Relaxed structures from a DFT study of one Ar atom in amorphous Nb2O5

They can include metastable forms, forms that only their symmetry keeps from distorting, and reference structures, such as a clean host or a free molecule. Many lattices were held, and may come from another functional. Learned potentials proposed many of the starting structures, and made any amorphous part.

A cell of the film with one added Ar (1 Ar, 30 Nb and 75 O atoms), relaxed in r2SCAN+rVV10:
106
Lattice="11.1454 -0.0552 -0.0802 -0.0556 11.7971 -0.0985 -0.0822 -0.0988 11.8725" pbc="T T T"
Nb 1.802 0.645 -0.018
Nb 3.69 3.162 0.02
O 1.991 6.708 0.049
O 8.33 10.42 0.152
O 4.63 4.949 0.36
Nb 9.346 8.794 0.742
Nb 3.653 6.876 0.82
O 5.513 10.531 0.832
O 0.274 0.211 0.883
O 2.191 2.32 0.892
O 2.819 11.37 1.205
O 7.562 4.747 1.263
O 9.471 6.931 1.309
O 3.561 8.629 1.404
O 4.897 2.888 1.627
O 0.303 5.225 1.674
Nb 5.894 4.818 1.837
O 7.724 8.643 1.976
O 5.472 6.691 2.088
O 10.284 9.841 2.099
Nb 3.963 10.358 2.198
O 2.925 5.62 2.281
Nb 9.348 5.587 2.596
Nb 10.75 11.582 2.612
O 9.381 0.834 2.66
O 9.537 3.651 2.671
O 7.071 2.082 2.988
O 4.863 0.218 3.079
O 1.329 7.793 3.078
O 1.158 1.084 3.243
Nb 6.663 7.986 3.276
Nb 5.205 1.964 3.402
Nb 1.476 5.857 3.44
O 5.228 9.175 3.424
O 7.744 6.148 3.556
O 2.683 10.058 3.641
O 5.655 4.23 3.681
Nb 8.724 2.466 3.847
O 10.588 6.059 3.824
O 3.457 2.472 4.124
O 1.218 4.072 4.205
Nb 1.659 2.297 4.512
Nb 2.157 8.504 4.629
O 10.697 11.306 4.591
O 7.939 3.732 4.942
O 2.43 6.575 4.916
O 7.312 8.731 4.909
O 10.446 2.144 5.044
O 5.676 6.869 5
O 8.239 0.813 5.147
Nb 6.49 5.159 5.228
O 5.742 1.683 5.301
O 0.707 8.849 5.761
O 3.778 8.764 5.768
Nb 5.643 8.767 5.95
Nb 9.998 0.585 6.052
O 1.736 1.469 6.218
O 5.947 10.729 6.269
O 5.25 4.394 6.361
Nb 6.674 0.64 6.491
O 7.676 5.647 6.7
Ar 0.005 5.391 6.77
O 9.886 10.514 6.977
O 8.418 0.658 7.481
Nb 0.276 9.453 7.516
O 5.969 8.136 7.61
O 10.891 1.103 7.76
O 3.205 3.045 7.845
O 1.7 10.575 7.807
O 5.885 1.376 8.074
Nb 1.871 1.769 8.133
Nb 4.794 4.168 8.255
Nb 8.123 5.42 8.488
O 6.593 4.047 8.6
O 9.277 6.858 8.604
O 0.59 7.972 8.556
O 3.36 0.597 8.711
O 0.824 3.296 8.687
O 4.375 5.853 8.687
Nb 9.184 11.326 8.835
O 9.251 3.871 8.933
O 3.748 8.71 9.01
Nb 3.118 10.411 9.227
O 10.356 9.815 9.265
O 7.609 10.717 9.33
Nb 5.39 7.542 9.513
Nb 10.484 2.606 9.595
O 6.88 6.38 9.595
Nb 5.136 1.148 9.832
O 4.869 10.986 9.871
Nb 10.387 7.834 10.018
O 9.534 0.983 10.085
O 1.167 1.263 10.114
O 4.658 3.062 10.101
O 10.823 6.01 10.535
O 6.215 8.903 10.47
O 2.098 10.587 10.694
O 8.714 8.071 10.843
O 6.526 0.787 11.003
O 2.286 4.153 11.103
O 4.475 7.086 11.093
O 10.811 3.357 11.239
O 3.744 1.181 11.304
Nb 6.564 10.603 11.279
O 10.986 8.54 11.673
Nb 0.709 5.055 11.77

A cell of the film with one added Ar (1 Ar, 30 Nb and 75 O atoms), relaxed in r2SCAN+rVV10:
106
Lattice="11.1454 -0.0552 -0.0802 -0.0556 11.7971 -0.0985 -0.0822 -0.0988 11.8725" pbc="T T T"
Ar 1.038 9.1 -0.053
O 10.297 6.858 -0.016
Nb 0.6 5.447 0.135
O 2.061 6.627 0.233
O 8.239 10.438 0.151
O 4.724 4.896 0.385
O 5.437 10.525 0.539
O 0.275 0.173 0.709
Nb 9.104 8.59 0.695
O 2.268 2.215 0.934
Nb 3.866 6.759 0.872
O 7.6 4.644 0.974
O 2.848 11.26 1.141
O 7.296 8.34 1.164
O 4.889 2.809 1.52
O 3.707 8.489 1.464
Nb 6.102 4.528 1.837
O 10.135 9.746 1.769
O 0.139 5.55 2.03
O 5.551 6.464 2.085
Nb 4.126 10.321 2.066
Nb 10.613 11.552 2.317
O 2.956 5.615 2.417
O 9.114 7.369 2.356
O 9.277 0.852 2.454
O 7.022 2.482 2.682
O 5.078 0.136 2.899
O 9.583 3.7 2.941
Nb 6.897 7.736 2.995
Nb 9.596 5.651 3.062
O 0.98 0.92 3.162
O 5.582 9.039 3.172
Nb 5.056 1.925 3.322
O 1.35 7.796 3.25
O 7.589 5.681 3.519
Nb 1.631 5.882 3.649
O 2.922 10.02 3.597
Nb 8.536 2.403 3.749
O 3.295 2.192 3.793
O 5.449 4.057 3.761
O 1.288 4.036 4.234
O 10.507 11.073 4.301
Nb 1.474 2.204 4.437
O 10.656 6 4.43
O 7.553 8.435 4.648
Nb 2.289 8.594 4.694
O 8.212 0.705 4.901
O 5.734 6.774 4.882
O 10.541 1.943 4.961
O 5.715 1.553 5.131
O 7.769 3.473 5.058
O 2.572 6.649 5.069
Nb 6.386 4.999 5.184
O 4.032 8.79 5.654
Nb 9.965 0.35 5.793
Nb 5.882 8.599 5.769
O 0.885 8.988 5.854
O 1.899 1.618 6.126
O 6.22 10.601 6.106
O 4.994 4.384 6.339
Nb 6.71 0.57 6.363
O 7.497 5.441 6.738
O 9.79 10.351 6.881
O 8.496 0.716 7.271
O -0.027 0.769 7.501
O 6.057 8.029 7.483
Nb 0.279 9.646 7.598
O 1.914 10.572 7.605
O 5.873 1.241 7.918
O 2.796 3.334 7.9
Nb 1.641 1.799 8.121
Nb 4.42 4.262 8.144
O 0.344 3.223 8.474
O 6.303 3.831 8.521
O 3.288 0.823 8.612
Nb 7.691 5.101 8.571
O 4.197 5.974 8.604
O 9.128 6.546 8.601
O 0.362 8.09 8.64
Nb 9.374 11.596 8.73
O 3.788 8.774 8.915
Nb 3.248 10.56 8.991
O 10.827 10.504 9.188
O 8.957 3.941 9.419
Nb 5.311 7.628 9.427
O 7.882 10.859 9.353
O 6.715 6.27 9.629
O 5.006 11.118 9.556
Nb 5.148 1.293 9.731
Nb 10.294 7.176 9.799
O 9.606 1.339 9.929
Nb 10.499 2.997 9.966
O 4.458 3.169 9.984
O 1.179 1.522 10.142
O 0.042 5.507 10.125
O 6.299 8.956 10.22
O 2.278 10.834 10.457
O 9.208 8.505 10.619
O 6.536 0.897 10.889
O 4.471 7.147 11.067
Nb 6.639 10.68 11.094
O 3.797 1.213 11.214
O 2.159 4.194 11.344
O 10.849 3.496 11.741
Nb 1.823 0.578 11.822
Nb 3.569 3.153 11.815

A cell of the film (30 Nb and 75 O atoms), relaxed in r2SCAN+rVV10:
105
Lattice="11.1454 -0.0552 -0.0802 -0.0556 11.7971 -0.0985 -0.0822 -0.0988 11.8725" pbc="T T T"
Nb 3.675 3.131 -0.03
O 1.974 6.662 0.014
O 8.315 10.377 0.105
O 4.607 4.915 0.319
Nb 9.336 8.756 0.699
O 0.254 0.185 0.826
O 2.173 2.288 0.841
Nb 3.632 6.838 0.786
O 5.492 10.496 0.783
O 7.547 4.72 1.224
O 2.794 11.339 1.15
O 9.479 6.903 1.29
O 3.533 8.593 1.361
O 4.881 2.853 1.577
O 0.291 5.176 1.652
Nb 5.878 4.781 1.793
O 7.706 8.6 1.924
O 5.455 6.654 2.046
O 10.27 9.811 2.044
Nb 3.94 10.326 2.144
O 2.907 5.591 2.259
O 9.356 0.801 2.608
O 9.515 3.62 2.64
Nb 9.34 5.555 2.577
Nb 10.729 11.558 2.559
O 7.048 2.049 2.939
O 4.837 0.186 3.028
O 1.302 7.752 3.045
O 1.123 1.073 3.188
Nb 6.641 7.955 3.228
Nb 5.181 1.93 3.355
Nb 1.46 5.822 3.425
O 5.209 9.147 3.367
O 7.73 6.116 3.519
O 5.635 4.197 3.636
O 2.659 10.029 3.589
Nb 8.697 2.429 3.808
O 10.571 6.008 3.823
O 3.43 2.444 4.064
O 1.198 4.052 4.227
Nb 1.636 2.267 4.473
O 10.676 11.269 4.534
Nb 2.135 8.48 4.585
O 7.909 3.69 4.904
O 2.409 6.553 4.893
O 7.289 8.701 4.861
O 10.423 2.101 5.002
O 5.652 6.839 4.95
O 8.214 0.773 5.098
Nb 6.466 5.129 5.182
O 5.715 1.647 5.253
O 3.759 8.742 5.721
O 0.682 8.827 5.71
Nb 5.623 8.734 5.907
Nb 9.976 0.539 6.002
O 1.733 1.419 6.165
O 5.926 10.696 6.228
O 5.229 4.367 6.319
Nb 6.652 0.607 6.445
O 7.663 5.621 6.642
O 9.866 10.467 6.928
O 8.398 0.614 7.431
Nb 0.26 9.411 7.473
O 5.946 8.104 7.566
O 10.876 1.052 7.705
O 3.201 3.006 7.802
O 1.69 10.529 7.754
O 5.869 1.347 8.029
Nb 1.861 1.741 8.076
Nb 4.79 4.133 8.217
Nb 8.12 5.393 8.427
O 9.306 6.798 8.537
O 0.584 7.93 8.509
O 0.792 3.274 8.575
O 6.585 4.012 8.554
O 3.347 0.558 8.662
O 4.366 5.816 8.657
Nb 9.173 11.289 8.786
O 9.24 3.835 8.857
O 3.734 8.671 8.977
O 10.346 9.778 9.219
Nb 3.102 10.375 9.176
O 7.599 10.682 9.289
Nb 10.476 2.577 9.519
O 6.881 6.357 9.533
Nb 5.374 7.504 9.476
Nb 5.119 1.109 9.787
O 4.855 10.948 9.824
O 9.525 0.956 10.022
Nb 10.389 7.793 9.979
O 1.158 1.259 10.053
O 4.648 3.028 10.058
O 6.207 8.866 10.427
O 10.803 5.973 10.519
O 2.071 10.565 10.634
O 8.713 8.02 10.794
O 6.51 0.75 10.956
O 2.267 4.119 11.057
O 4.469 7.053 11.062
O 10.797 3.323 11.17
Nb 6.55 10.565 11.234
O 3.726 1.147 11.255
O 10.981 8.51 11.627
Nb 0.688 5.007 11.743
Nb 1.7 0.52 11.799

A cell of the film with one added Ar (1 Ar, 30 Nb and 75 O atoms), relaxed in r2SCAN+rVV10:
106
Lattice="11.7653 0.346 0.4624 0.3379 11.7713 0.1932 0.4582 0.1955 11.7374" pbc="T T T"
O 2.003 7.228 0.293
O 4.157 9.011 0.535
O 4.398 5.945 0.883
O 6.974 7.871 0.883
Nb 3.651 10.74 0.971
O 4.179 2.109 1.107
O 8.565 4.972 1.095
O 2.609 4.062 1.194
Nb 3.333 7.551 1.556
O 8.658 1.019 1.823
Nb 4.413 4.077 1.77
O 2.133 0.281 1.936
O 11.335 7.341 1.972
O 11.693 11.995 1.962
Nb 2.241 2.175 2.097
O 8.816 7.183 2.235
O 2.354 9.451 2.187
O 4.836 10.98 2.409
Nb 0.844 10.483 2.692
O 7.125 3.521 2.779
O 5.027 7.686 2.772
Nb 7.057 8.114 2.81
O 7.171 9.948 2.76
O 0.601 2.498 2.895
Nb 8.407 5.027 3.018
O 2.256 7.024 3.023
O 9.644 3.301 3.243
Nb 8.206 1.973 3.265
O 3.468 2.826 3.262
O 11.177 9.612 3.328
O 6.364 1.076 3.437
O 4.652 5.061 3.368
Nb 10.36 7.859 3.549
O 7 6.148 3.571
O 10.08 5.699 3.835
Nb 6.112 11.181 3.887
O 0.979 4.979 4.227
Nb 11.255 4.105 4.35
O 8.649 8.349 4.35
O 1.014 11.133 4.368
Nb 5.065 6.507 4.556
O 8.68 0.867 4.721
Nb 1.498 6.691 4.803
O 6.143 8.247 4.795
O 11.383 7.549 5.039
O 8.164 4.313 5.078
O 4.636 11.425 5.119
O 3.419 6.844 5.277
O 7.298 10.587 5.342
O 1.426 8.663 5.515
O 10.931 3.491 5.901
O 5.813 5.668 6.04
Nb 7.569 8.567 6.223
Nb 0.779 10.216 6.224
O 10.757 10.834 6.473
Nb 8.827 11.591 6.531
Nb 7.563 4.973 6.614
O 8.205 6.789 6.633
O 1.296 6.065 6.689
O 2.198 11.551 6.719
Nb 4.014 11.763 6.837
O 6.384 3.253 7.056
O 8.642 9.714 7.207
O 7.072 0.587 7.298
O 9.389 1.276 7.281
O 4.045 1.669 7.368
O 6.163 8.433 7.473
O 3.618 4.497 7.633
O 8.568 4.028 7.938
O 4.638 10.445 7.903
O 3.575 7.264 7.965
O 0.852 9.754 8.113
Nb 8.005 2.204 8.175
Nb 4.813 3.236 8.196
Nb 2.212 5.857 8.253
Nb 4.653 8.536 8.693
O 5.82 4.878 9.079
O 1.546 4.174 9.159
O 6.265 2.182 9.366
O 1.241 6.831 9.491
O 3.213 9.373 9.681
O 8.809 1.921 9.812
Nb 1.484 10.062 9.879
O 0.889 11.908 9.87
O 3.978 2.898 10.03
O 5.37 7.606 10.126
Ar 7.231 10.152 10.087
O 3.569 5.466 10.352
Nb 5.708 5.749 10.656
O 7.585 6.169 10.707
Nb 2.389 4.106 10.787
Nb 5.524 1.906 11.161
O 10.428 7.326 11.317
Nb 0.7 0.863 11.437
O 12.283 9.34 11.447
O 9.863 11.264 11.427
O 4.964 12.003 11.358
Nb 9.126 1.131 11.544
O 0.937 5.145 11.557
O 2.371 11.051 11.605
O 10.848 2.095 11.68
O 1.903 2.321 11.748
O 7.147 1.344 11.793
O 5.922 4.07 11.779
Nb 12.386 7.359 11.911
Nb 8.794 6.846 11.99

A cell of the film with one added Ar (1 Ar, 30 Nb and 75 O atoms), relaxed in r2SCAN+rVV10:
106
Lattice="11.7653 0.346 0.4624 0.3379 11.7713 0.1932 0.4582 0.1955 11.7374" pbc="T T T"
O 2.04 7.258 0.276
O 4.21 9.077 0.527
O 4.466 6.034 0.785
O 6.853 7.819 0.901
Nb 3.667 10.792 0.916
O 8.531 5.107 1.172
O 4.32 2.291 1.322
O 2.666 4.098 1.402
Nb 4.509 4.283 1.623
Nb 3.295 7.662 1.594
O 1.958 0.319 1.678
O 8.65 0.799 1.835
O 11.657 11.793 1.935
O 11.393 7.35 1.997
O 8.871 7.583 2.108
Nb 2.36 2.149 2.244
O 2.368 9.47 2.165
O 4.688 11.083 2.5
O 0.546 2.588 2.563
O 7.099 3.379 2.73
Nb 0.827 10.434 2.739
O 4.945 7.641 2.764
Nb 7.059 8.129 2.799
O 7.04 9.968 2.763
O 2.204 7.063 3.014
Nb 8.309 4.825 3.07
Nb 8.188 1.784 3.245
O 9.571 3.165 3.259
O 4.646 4.918 3.365
O 7.006 6.127 3.442
O 11.188 9.561 3.449
O 6.314 1.045 3.545
Nb 10.332 7.825 3.541
O 10.028 5.641 3.665
O 3.04 2.127 3.822
Nb 6.007 11.157 3.929
Nb 11.28 4.077 4.179
O 0.999 4.943 4.156
O 8.625 8.309 4.397
O 1.03 11.177 4.38
Nb 5.046 6.462 4.524
O 8.682 0.762 4.721
O 6.127 8.175 4.746
Nb 1.448 6.643 4.791
O 8.13 4.356 5.116
O 11.326 7.425 5.057
O 3.405 6.797 5.22
O 4.605 11.242 5.24
O 7.277 10.554 5.353
O 1.366 8.649 5.493
O 11.008 3.365 5.701
O 5.772 5.604 5.989
Nb 7.528 8.582 6.209
Nb 0.737 10.209 6.203
O 10.714 10.779 6.44
Nb 8.786 11.536 6.568
Nb 7.513 4.952 6.683
O 1.331 6.023 6.675
O 8.058 6.791 6.708
O 2.15 11.541 6.779
Nb 3.955 11.797 6.888
O 6.422 3.205 7.079
O 9.398 1.24 7.268
O 8.589 9.691 7.26
O 7.078 0.567 7.356
O 4.045 1.712 7.369
O 6.037 8.56 7.36
O 3.655 4.495 7.645
O 8.619 4.016 7.933
O 3.583 7.259 7.91
O 0.746 9.78 8.104
O 4.585 10.566 8.056
Nb 8.062 2.194 8.193
Nb 4.835 3.234 8.227
Nb 2.252 5.856 8.251
Ar 10.497 7.544 8.288
Nb 4.591 8.597 8.645
O 5.918 4.981 8.942
O 1.585 4.171 9.171
O 6.342 2.217 9.418
O 1.286 6.817 9.502
O 3.095 9.297 9.618
O 8.903 1.94 9.822
Nb 1.406 10.081 9.854
O 4.08 2.949 10.045
O 5.435 7.714 10.037
O 0.885 11.929 9.977
O 3.638 5.472 10.332
Nb 5.76 5.855 10.522
O 7.634 6.256 10.669
Nb 2.39 4.133 10.805
Nb 5.645 2.067 11.227
O 4.724 0.389 11.295
O 9.835 11.237 11.324
O 10.476 7.315 11.353
Nb 9.241 1.111 11.532
Nb 0.646 7.043 11.466
O 12.263 9.355 11.472
O 2.475 11.007 11.5
Nb 0.855 0.834 11.569
O 1.99 2.358 11.598
O 6.007 4.152 11.646
O 0.999 5.163 11.604
O 7.261 1.502 11.828
O 10.946 2.026 11.821
Nb 8.8 6.93 12.013

A cell of the film with one added Ar (1 Ar, 30 Nb and 75 O atoms), relaxed in r2SCAN+rVV10:
106
Lattice="11.7653 0.346 0.4624 0.3379 11.7713 0.1932 0.4582 0.1955 11.7374" pbc="T T T"
O 2.018 7.264 0.269
O 4.159 9.047 0.544
O 4.389 5.96 0.879
O 6.862 7.883 0.904
Nb 3.662 10.77 0.972
O 4.153 2.129 1.094
O 2.584 4.088 1.186
O 8.596 5.177 1.185
Nb 3.328 7.572 1.553
Nb 4.396 4.091 1.746
O 8.657 0.832 1.797
O 2.127 0.307 1.939
O 11.39 7.343 1.987
O 11.721 11.974 1.982
Nb 2.211 2.206 2.092
O 8.889 7.649 2.104
O 2.356 9.473 2.202
O 4.815 11.009 2.457
O 7.143 3.378 2.694
Nb 0.88 10.511 2.748
O 4.997 7.703 2.786
Nb 7.084 8.185 2.815
O 7.162 10.016 2.791
O 0.569 2.506 2.887
Nb 8.32 4.849 3.05
O 2.247 7.024 3.001
Nb 8.245 1.801 3.229
O 3.439 2.86 3.251
O 9.624 3.182 3.263
O 4.737 5.039 3.342
O 11.207 9.639 3.387
O 6.368 1.068 3.534
O 7.081 6.182 3.477
Nb 10.364 7.908 3.517
O 10.012 5.674 3.71
Nb 6.068 11.18 3.944
O 0.994 4.952 4.183
Nb 11.22 4.146 4.307
O 8.669 8.347 4.41
O 1.067 11.162 4.431
Nb 5.069 6.521 4.51
O 8.747 0.71 4.668
Nb 1.483 6.663 4.78
O 6.17 8.239 4.776
O 11.374 7.482 5.01
O 8.101 4.267 5.075
O 3.426 6.818 5.234
O 4.609 11.415 5.191
O 7.274 10.555 5.384
O 1.408 8.637 5.498
O 10.867 3.594 5.877
O 5.824 5.686 6.005
Nb 7.591 8.535 6.226
Nb 0.776 10.177 6.237
O 10.757 10.789 6.466
Nb 8.82 11.532 6.531
Nb 7.532 4.958 6.617
O 1.301 6.056 6.669
O 8.214 6.752 6.66
O 2.237 11.439 6.854
Nb 4.04 11.751 6.929
O 6.337 3.245 7.051
O 9.367 1.244 7.239
O 8.644 9.682 7.241
O 7.042 0.572 7.259
O 3.999 1.688 7.415
O 6.154 8.403 7.449
O 3.64 4.538 7.623
O 8.531 3.972 7.911
O 3.575 7.286 7.942
O 4.77 10.484 7.996
Nb 7.967 2.155 8.145
O 0.767 9.682 8.119
Nb 4.796 3.26 8.21
Nb 2.216 5.887 8.243
Nb 4.667 8.545 8.684
O 1.583 4.195 9.139
O 5.845 4.896 9.097
O 6.257 2.18 9.365
O 1.241 6.862 9.475
O 3.197 9.393 9.627
O 8.787 1.816 9.767
Nb 1.466 10.06 9.838
O 0.902 11.902 9.865
Ar 10.387 4.6 10.036
O 3.983 2.919 10.052
O 5.394 7.648 10.124
O 3.581 5.497 10.35
Nb 5.745 5.783 10.669
Nb 2.398 4.144 10.784
O 7.598 6.229 10.752
Nb 5.532 1.929 11.164
O 10.448 7.445 11.325
O 9.711 11.125 11.342
O 5.02 12.001 11.368
Nb 0.725 0.84 11.451
Nb 9.093 1.011 11.491
O 0.94 5.179 11.535
O 12.314 9.39 11.486
O 2.413 11.082 11.595
O 10.812 1.956 11.676
O 1.866 2.348 11.743
O 7.158 1.396 11.813
O 5.932 4.09 11.785
Nb 12.387 7.396 11.91
Nb 8.802 7.001 12.023

A cell of the film with one added Ar (1 Ar, 30 Nb and 75 O atoms), relaxed in r2SCAN+rVV10:
106
Lattice="11.7653 0.346 0.4624 0.3379 11.7713 0.1932 0.4582 0.1955 11.7374" pbc="T T T"
O 2.021 7.256 0.268
O 4.152 9.046 0.547
O 4.389 5.956 0.89
O 6.848 7.874 0.891
Nb 3.658 10.769 0.965
O 4.154 2.13 1.1
O 2.583 4.088 1.196
O 8.571 5.17 1.163
Nb 3.318 7.567 1.559
O 8.656 0.823 1.798
Nb 4.397 4.092 1.76
O 2.117 0.305 1.937
O 11.385 7.366 1.977
O 11.719 11.951 1.993
Nb 2.21 2.205 2.097
O 8.886 7.662 2.077
O 2.348 9.469 2.21
O 4.794 11.004 2.477
O 7.109 3.375 2.674
O 4.988 7.706 2.784
Nb 7.078 8.185 2.796
O 7.162 10.018 2.773
Nb 0.889 10.51 2.777
O 0.555 2.499 2.872
Nb 8.288 4.84 3.031
O 2.235 7.016 3.003
Nb 8.226 1.8 3.222
O 9.597 3.19 3.218
O 3.435 2.858 3.26
O 4.728 5.044 3.356
O 11.214 9.645 3.422
O 6.356 1.059 3.525
O 7.07 6.191 3.463
Nb 10.357 7.914 3.506
O 9.994 5.681 3.653
Nb 6.067 11.166 3.934
Nb 11.199 4.173 4.247
O 0.995 4.933 4.183
O 8.663 8.345 4.391
Nb 5.066 6.535 4.516
O 1.103 11.159 4.465
O 8.739 0.736 4.673
Nb 1.473 6.645 4.783
O 6.166 8.258 4.765
O 11.362 7.452 4.992
O 8.072 4.268 5.051
O 3.419 6.83 5.232
O 4.653 11.369 5.233
O 7.303 10.557 5.375
O 1.366 8.611 5.508
O 10.742 3.656 5.798
O 5.829 5.706 6.011
Nb 7.593 8.55 6.217
Nb 0.776 10.162 6.253
O 10.761 10.824 6.476
Nb 8.817 11.545 6.536
Nb 7.545 4.974 6.604
O 8.231 6.761 6.629
O 1.306 6.047 6.673
O 2.334 11.292 6.908
Nb 4.111 11.707 6.977
O 6.35 3.265 7.061
O 9.365 1.274 7.241
O 8.646 9.691 7.242
O 7.05 0.59 7.267
O 4.01 1.674 7.418
Ar 0.566 2.107 7.407
O 6.16 8.384 7.439
O 3.623 4.519 7.639
O 8.548 4.013 7.923
O 3.594 7.276 7.946
O 0.706 9.67 8.135
O 4.888 10.494 8.078
Nb 7.985 2.191 8.152
Nb 4.798 3.251 8.21
Nb 2.224 5.898 8.251
Nb 4.685 8.544 8.695
O 5.829 4.894 9.107
O 1.554 4.236 9.171
O 6.262 2.186 9.368
O 1.255 6.886 9.479
O 3.182 9.395 9.583
O 8.808 1.883 9.78
Nb 1.445 10.045 9.835
O 0.869 11.875 9.903
O 3.978 2.916 10.052
O 5.397 7.653 10.138
O 3.583 5.495 10.363
Nb 5.743 5.779 10.678
O 7.602 6.223 10.733
Nb 2.401 4.141 10.795
Nb 5.539 1.936 11.17
O 10.454 7.388 11.295
O 9.724 11.167 11.316
O 5.04 12.001 11.382
Nb 0.728 0.831 11.477
Nb 9.109 1.047 11.491
O 12.307 9.385 11.5
O 0.935 5.174 11.554
O 2.431 11.08 11.59
O 10.831 1.986 11.696
O 1.874 2.341 11.746
O 7.171 1.419 11.814
O 5.932 4.09 11.791
Nb 12.385 7.384 11.903
Nb 8.798 6.995 12.008

A cell of the film with one added Ar (1 Ar, 30 Nb and 75 O atoms), relaxed in r2SCAN+rVV10:
106
Lattice="11.7653 0.346 0.4624 0.3379 11.7713 0.1932 0.4582 0.1955 11.7374" pbc="T T T"
O 1.995 7.306 0.302
O 1.719 10.731 0.436
O 4.176 9.035 0.539
O 4.385 5.954 0.879
O 6.855 7.88 0.907
O 4.144 2.133 1.123
Nb 3.663 10.722 1.083
O 2.56 4.084 1.157
O 8.583 5.166 1.19
Nb 3.322 7.582 1.576
O 8.611 0.822 1.735
Nb 4.372 4.1 1.749
O 11.351 0.477 1.963
O 11.381 7.284 1.984
O 2.241 0.342 2.125
Nb 2.189 2.213 2.134
O 8.896 7.662 2.087
O 2.511 9.405 2.39
O 4.887 10.983 2.47
Nb 0.939 10.528 2.589
O 7.155 3.357 2.691
O 5.017 7.695 2.8
Nb 7.092 8.186 2.813
O 7.204 10.016 2.811
O 0.571 2.519 2.967
O 2.262 6.918 2.998
Nb 8.318 4.841 3.058
Nb 8.267 1.793 3.197
O 9.633 3.176 3.241
O 11.253 9.653 3.207
O 3.424 2.94 3.254
O 4.791 5.04 3.338
O 7.108 6.193 3.49
Nb 10.38 7.952 3.487
O 6.393 1.068 3.558
O 9.996 5.676 3.712
Nb 6.112 11.176 3.978
Nb 11.19 4.163 4.329
O 0.968 4.932 4.266
O 1.085 11.09 4.326
O 8.702 8.354 4.418
Nb 5.091 6.513 4.514
O 8.768 0.709 4.644
Nb 1.505 6.65 4.781
O 6.195 8.234 4.793
O 11.404 7.524 4.957
O 8.081 4.244 5.08
O 3.442 6.786 5.241
O 4.65 11.394 5.227
O 7.303 10.537 5.39
O 1.451 8.611 5.465
O 10.736 3.626 5.877
O 5.846 5.685 6.021
Nb 0.781 10.171 6.104
Nb 7.621 8.516 6.237
O 10.754 10.779 6.345
Nb 8.84 11.531 6.507
Nb 7.54 4.936 6.631
O 1.296 6.102 6.698
O 8.233 6.73 6.673
O 2.249 11.35 6.821
Nb 4.04 11.726 6.95
O 6.3 3.243 7.056
O 7.003 0.585 7.19
O 8.67 9.682 7.239
O 9.341 1.198 7.272
O 3.945 1.684 7.405
O 6.18 8.414 7.47
O 3.605 4.542 7.631
O 8.501 3.922 7.949
O 3.607 7.29 7.942
O 0.637 9.613 8.004
Nb 7.892 2.11 8.147
O 4.768 10.494 8.065
Ar 12.021 2.38 8.189
Nb 4.755 3.254 8.201
Nb 2.208 5.916 8.265
Nb 4.69 8.541 8.698
O 5.802 4.872 9.11
O 1.524 4.28 9.159
O 6.182 2.156 9.367
O 1.293 6.984 9.488
O 3.155 9.347 9.655
Nb 1.376 9.853 9.691
O 8.682 1.687 9.768
O 1.278 11.709 9.947
O 3.903 2.904 10.045
O 5.397 7.638 10.135
O 3.553 5.49 10.368
Nb 5.729 5.76 10.684
Nb 2.371 4.14 10.8
O 7.585 6.194 10.761
Nb 5.42 1.886 11.166
O 10.436 7.353 11.29
O 9.476 10.923 11.331
O 4.769 12.025 11.386
Nb 0.701 0.776 11.503
Nb 8.957 0.826 11.461
O 10.772 1.648 11.482
O 0.907 5.18 11.519
O 12.194 9.371 11.481
O 7.02 1.229 11.775
O 1.797 2.313 11.779
O 5.898 4.059 11.773
Nb 12.369 7.4 11.917
Nb 8.79 6.984 12.022
